Relaxed point defects in Fe2NiGe4CuSr8O24 (P4mm)

Each is one defect in a periodic cell, named by the atoms that it adds and removes. Nearby atoms may have rearranged, and its site needn't be the most stable one. Unless it was free, the lattice is the bulk crystal's, which may come from another functional.

One O vacancy (Cu8Fe16Ge32Ni8O191Sr64, net moment 1.3 μB), relaxed in r2SCAN:
319
Lattice="0 10.7701 0 10.7701 0 0 0 0 -30.4463" pbc="T T T"
O 5.387 0.007 -30.41
O 0.125 0.125 -30.352
O 0.007 5.387 -30.41
O 5.407 5.407 -30.42
O 6.661 1.323 -28.553
O 6.692 4.092 -28.551
Fe 5.389 5.389 -28.561
Fe 10.765 5.374 -28.568
O 1.323 6.661 -28.553
O 4.092 6.692 -28.551
O 6.703 6.703 -28.562
O 9.461 9.461 -28.553
Fe 10.678 10.678 -28.556
Fe 5.374 10.765 -28.568
O 3.959 1.256 -28.54
O 9.619 1.361 -28.542
Cu 2.728 2.728 -28.534
Cu 8.075 2.704 -28.529
O 1.256 3.959 -28.54
O 4.121 4.121 -28.542
O 9.439 4.118 -28.544
O 9.506 6.735 -28.55
Cu 8.046 8.046 -28.533
Cu 2.704 8.075 -28.529
O 4.118 9.439 -28.544
O 6.735 9.506 -28.55
O 1.361 9.619 -28.542
Sr 8.044 0.018 -26.654
O 0.11 0.11 -26.69
Sr 5.388 2.69 -26.679
Sr 2.69 5.388 -26.679
Sr 8.072 5.393 -26.674
Sr 0.018 8.044 -26.654
Sr 5.393 8.072 -26.674
O 5.396 0.011 -26.62
O 2.58 2.58 -26.627
O 8.062 2.676 -26.588
Sr 10.72 2.75 -26.608
O 0.011 5.396 -26.62
O 5.414 5.414 -26.63
O 2.676 8.062 -26.588
O 8.072 8.072 -26.6
Sr 2.75 10.72 -26.608
O 4.028 4.028 -24.804
O 9.447 9.447 -24.81
Ge 0.006 0.006 -24.721
Ge 5.389 -0.001 -24.716
O 1.336 1.336 -24.668
O 4.038 1.338 -24.728
O 6.726 1.342 -24.706
O 9.431 1.342 -24.732
Ge 2.686 2.686 -24.746
Ge 8.067 2.697 -24.727
O 1.338 4.038 -24.728
O 6.717 4.041 -24.724
O 9.419 4.051 -24.733
Ge -0.001 5.389 -24.716
Ge 5.382 5.382 -24.729
O 1.342 6.726 -24.706
O 4.041 6.717 -24.724
O 6.729 6.729 -24.695
O 9.435 6.74 -24.726
Ge 2.697 8.067 -24.727
Ge 8.079 8.079 -24.738
O 1.342 9.431 -24.732
O 4.051 9.419 -24.733
O 6.74 9.435 -24.726
Sr 8.081 0.003 -22.826
O 2.716 2.716 -22.844
Sr 5.378 2.691 -22.829
O 8.087 2.701 -22.841
Sr 10.768 2.694 -22.819
Sr 2.691 5.378 -22.829
O 5.353 5.353 -22.833
Sr 8.075 5.387 -22.829
O 10.76 5.375 -22.825
Sr 0.003 8.081 -22.826
O 2.701 8.087 -22.841
Sr 5.387 8.075 -22.829
O 8.113 8.113 -22.849
O 10.741 10.741 -22.822
Sr 2.694 10.768 -22.819
O 5.375 10.76 -22.825
O 1.348 1.348 -20.97
O 6.733 1.349 -20.957
O 1.349 6.733 -20.957
O 6.734 6.734 -20.981
O 4.035 1.346 -20.943
O 9.421 1.35 -20.942
Ge 2.693 2.693 -20.934
Ge 8.076 2.694 -20.93
O 1.346 4.035 -20.943
O 4.035 4.035 -20.917
O 6.732 4.037 -20.947
O 9.419 4.038 -20.93
Ge 5.382 5.382 -20.929
Ge 10.769 5.385 -20.925
O 4.037 6.732 -20.947
O 9.421 6.735 -20.946
Ge 2.694 8.076 -20.93
Ge 8.08 8.08 -20.933
O 1.35 9.421 -20.942
O 4.038 9.419 -20.93
O 6.735 9.421 -20.946
O 9.421 9.421 -20.912
Ge 5.385 10.769 -20.925
Ge 10.768 10.768 -20.925
O 0.018 0.018 -19.056
O 5.396 0.009 -19.057
O 0.009 5.396 -19.057
O 5.404 5.404 -19.06
Sr 2.693 0 -18.986
Sr 8.078 0 -18.986
Sr 0 2.693 -18.986
O 2.679 2.679 -19.045
Sr 5.384 2.693 -18.987
O 8.068 2.687 -19.044
Sr 2.693 5.384 -18.987
Sr 8.077 5.386 -18.988
Sr 0 8.078 -18.986
O 2.687 8.068 -19.044
Sr 5.386 8.077 -18.988
O 8.062 8.062 -19.045
Ni 0 0 -17.136
Ni 5.385 0 -17.136
O 1.366 1.366 -17.114
O 4.02 1.365 -17.129
O 6.75 1.366 -17.12
O 9.405 1.366 -17.129
Fe 2.691 2.691 -17.112
Fe 8.077 2.692 -17.111
O 1.365 4.02 -17.129
O 4.02 4.02 -17.143
O 6.75 4.02 -17.128
O 9.405 4.021 -17.137
Ni 0 5.385 -17.136
Ni 5.386 5.386 -17.137
O 4.02 6.75 -17.128
O 1.366 6.75 -17.12
O 6.75 6.75 -17.114
O 9.405 6.751 -17.128
Fe 2.692 8.077 -17.111
Fe 8.076 8.076 -17.111
O 1.366 9.405 -17.129
O 4.021 9.405 -17.137
O 6.751 9.405 -17.128
O 9.405 9.405 -17.143
O 2.7 2.7 -15.286
O 8.082 2.698 -15.286
O 2.698 8.082 -15.286
O 8.085 8.085 -15.286
Sr 2.693 0 -15.231
Sr 8.078 0 -15.232
Sr 0 2.693 -15.231
Sr 5.384 2.693 -15.232
Sr 2.693 5.384 -15.232
O 5.379 5.379 -15.194
Sr 8.077 5.385 -15.231
O 10.765 5.38 -15.194
Sr 0 8.078 -15.232
Sr 5.385 8.077 -15.231
O 5.38 10.765 -15.194
O 10.764 10.764 -15.194
Fe 5.384 -0.001 -13.343
O 1.304 1.304 -13.333
O 4.08 1.304 -13.33
O 6.689 1.304 -13.333
O 9.465 1.304 -13.33
Cu 2.692 2.692 -13.305
Cu 8.077 2.692 -13.305
O 1.304 4.08 -13.33
O 4.08 4.08 -13.327
O 6.689 4.08 -13.33
O 9.465 4.08 -13.327
Fe -0.001 5.384 -13.343
Fe 5.384 5.384 -13.343
O 1.304 6.689 -13.333
O 4.08 6.689 -13.33
O 6.689 6.689 -13.332
O 9.465 6.689 -13.33
Cu 2.692 8.077 -13.305
Cu 8.077 8.077 -13.305
O 1.304 9.465 -13.33
O 4.08 9.465 -13.327
O 6.689 9.465 -13.33
O 9.465 9.465 -13.327
Fe 10.769 10.769 -13.343
Sr 2.692 0 -11.45
Sr 8.077 0 -11.45
Sr 0 2.692 -11.45
Sr 5.385 2.692 -11.45
Sr 2.692 5.385 -11.45
Sr 8.077 5.385 -11.451
Sr 0 8.077 -11.45
Sr 5.385 8.077 -11.451
O 5.385 0 -11.404
O 2.695 2.695 -11.363
O 8.078 2.692 -11.364
O 0 5.385 -11.404
O 5.383 5.383 -11.404
O 2.692 8.078 -11.364
O 8.08 8.08 -11.364
O 10.769 10.769 -11.404
Ge 0 0 -9.499
Ge 5.385 0 -9.5
O 1.341 1.341 -9.501
O 4.044 1.341 -9.493
O 6.726 1.341 -9.496
O 9.428 1.341 -9.493
Ge 2.692 2.692 -9.507
Ge 8.077 2.692 -9.507
O 1.341 4.044 -9.493
O 4.044 4.044 -9.485
O 6.726 4.043 -9.494
O 9.428 4.044 -9.491
Ge 0 5.385 -9.5
Ge 5.386 5.386 -9.499
O 1.341 6.726 -9.496
O 4.043 6.726 -9.494
O 6.726 6.726 -9.503
O 9.429 6.726 -9.494
Ge 2.692 8.077 -9.507
Ge 8.077 8.077 -9.507
O 1.341 9.428 -9.493
O 4.044 9.428 -9.491
O 6.726 9.429 -9.494
O 9.428 9.428 -9.486
O 0.008 0.008 -7.594
Sr 2.692 -0.001 -7.604
O 5.389 0.001 -7.594
Sr 8.078 0 -7.605
Sr -0.001 2.692 -7.604
O 2.683 2.683 -7.612
Sr 5.384 2.693 -7.605
O 8.074 2.69 -7.612
O 0.001 5.389 -7.594
Sr 2.693 5.384 -7.605
O 5.397 5.397 -7.594
Sr 8.077 5.385 -7.604
Sr 0 8.078 -7.605
O 2.69 8.074 -7.612
Sr 5.385 8.077 -7.604
O 8.067 8.067 -7.611
Ge -0.001 -0.001 -5.699
Ge 5.386 -0.001 -5.701
O 1.348 1.348 -5.691
O 4.033 1.348 -5.715
O 9.421 1.349 -5.71
O 6.735 1.35 -5.709
Ge 2.693 2.693 -5.707
Ge 8.075 2.693 -5.708
O 1.348 4.033 -5.715
O 4.037 4.037 -5.733
O 6.732 4.038 -5.71
O 9.417 4.035 -5.719
Ge -0.001 5.386 -5.701
Ge 5.384 5.384 -5.698
O 1.35 6.735 -5.709
O 4.038 6.732 -5.71
O 6.734 6.734 -5.682
O 9.418 6.737 -5.711
Ge 2.693 8.075 -5.708
Ge 8.078 8.078 -5.706
O 1.349 9.421 -5.71
O 4.035 9.417 -5.719
O 6.737 9.418 -5.711
O 9.421 9.421 -5.73
Sr 8.081 0.002 -3.763
O 2.716 2.716 -3.814
Sr 5.378 2.69 -3.76
O 8.078 2.697 -3.814
Sr 10.767 2.694 -3.774
Sr 2.69 5.378 -3.76
O 5.355 5.355 -3.818
Sr 8.076 5.385 -3.762
O 10.765 5.378 -3.838
Sr 0.002 8.081 -3.763
O 2.697 8.078 -3.814
Sr 5.385 8.076 -3.762
O 8.103 8.103 -3.804
O 10.744 10.744 -3.822
Sr 2.694 10.767 -3.774
O 5.378 10.765 -3.838
Ni 0.007 0.007 -1.899
O 1.365 1.365 -1.949
O 4.016 1.364 -1.895
O 6.748 1.367 -1.904
O 9.402 1.367 -1.894
Fe 2.68 2.68 -1.877
Fe 8.067 2.694 -1.892
O 1.364 4.016 -1.895
O 6.74 4.017 -1.896
O 9.393 4.025 -1.899
Ni 5.378 5.378 -1.902
Ni 10.769 5.385 -1.918
O 1.367 6.748 -1.904
O 4.017 6.74 -1.896
O 6.75 6.75 -1.92
O 9.411 6.758 -1.896
Fe 2.694 8.067 -1.892
Fe 8.08 8.08 -1.887
O 1.367 9.402 -1.894
O 4.025 9.393 -1.899
O 6.758 9.411 -1.896
Ni 5.385 10.769 -1.918
O 4.005 4.005 -1.827
O 9.418 9.418 -1.83
O 8.072 2.683 -0.051
Sr 10.722 2.749 -0.067
O 2.683 8.072 -0.051
Sr 2.749 10.722 -0.067
Sr 8.042 0.016 -0.03
O 2.593 2.593 0.002
Sr 5.385 2.693 -0.001
Sr 2.693 5.385 -0.001
Sr 8.068 5.392 -0.009
Sr 0.016 8.042 -0.03
Sr 5.392 8.068 -0.009
O 8.076 8.076 -0.047
